Relaxed point defects in K2NbTaO6 (Amm2)

Each is one defect in a periodic cell, named by the atoms that it adds and removes. Nearby atoms may have rearranged, and its site needn't be the most stable one. Unless it was free, the lattice is the bulk crystal's, which may come from another functional.

Ta in place of one O atom (K16Nb8O47Ta9, charge +2, atomic moments summing to 1 μB), loosely relaxed in r2SCAN:
80
Lattice="-7.9605 5.6753 -5.6879 -7.9605 5.6753 5.6879 7.9605 5.6753 -5.6879" pbc="T T T"
O -2.014 11.273 -8.583
Nb -0.057 11.37 -8.45
O -4.007 9.921 -7.181
O -0.025 9.89 -7.175
O -3.926 12.722 -7.158
O 2.014 8.512 -5.752
O -5.93 8.588 -5.804
O -5.93 14.006 -5.795
K 2.003 5.699 -5.683
K 6.003 5.69 -5.696
O -2.006 8.411 -5.699
Ta -3.873 8.651 -5.748
K -5.953 11.351 -5.692
K -1.956 11.369 -5.685
Ta -3.931 14.141 -5.656
Nb 0.065 8.555 -5.64
Nb -7.968 14.15 -5.615
Ta -6.049 6.964 -4.641
O -0.014 9.958 -4.372
O -7.865 15.673 -4.43
O 0.035 7.1 -4.328
O 3.987 7.099 -4.309
O -3.941 9.903 -4.293
O -7.925 9.966 -4.337
O -7.966 12.797 -4.304
O -3.929 12.782 -4.3
O -8.032 7.181 -4.209
O -5.946 5.706 -3.022
O -2.038 5.731 -3.02
O 2.008 5.661 -2.903
Ta 3.993 5.734 -2.855
K -9.915 8.529 -2.853
K 2.01 8.48 -2.903
Ta -11.903 11.345 -2.852
O -9.94 11.389 -2.936
O -5.933 11.394 -2.914
O -1.979 11.398 -2.913
K -5.963 14.21 -2.876
Ta -3.907 5.673 -2.773
Nb 0.044 5.734 -2.825
K -1.985 8.534 -2.848
Ta -3.962 11.389 -2.785
Nb -0.013 11.352 -2.791
K -9.934 14.187 -2.848
Nb -7.955 11.381 -2.745
K -5.934 8.819 -2.53
O -11.831 9.847 -1.59
O -0.047 9.849 -1.594
O -4.038 4.245 -1.522
O -0.067 4.272 -1.543
O -7.901 7.071 -1.465
O -3.978 7.099 -1.513
O -0.031 7.067 -1.482
O -7.972 9.96 -1.462
O -7.949 12.784 -1.484
O -3.972 12.783 -1.471
O -3.926 9.981 -1.43
O -12.005 12.669 -1.361
K -13.88 10.678 -0.617
O -2.035 2.835 -0.126
O -9.933 8.475 -0.07
O -1.986 8.504 -0.059
Ta -3.958 2.856 0.022
Nb -0.056 2.977 -0.005
K -5.954 5.701 -0.018
K -1.98 5.705 -0.01
O -5.933 8.523 -0.008
K -9.939 11.332 -0.039
Nb -7.947 8.526 0.11
Ta -3.954 8.552 0.076
O -3.936 4.275 1.319
O -11.98 9.975 1.27
O -7.95 7.119 1.397
O -3.94 7.122 1.389
O -7.967 9.944 1.353
O -3.956 9.937 1.38
O -5.927 5.642 2.669
K -9.947 8.53 2.823
K -5.961 8.509 2.845
O -7.834 6.998 4.31
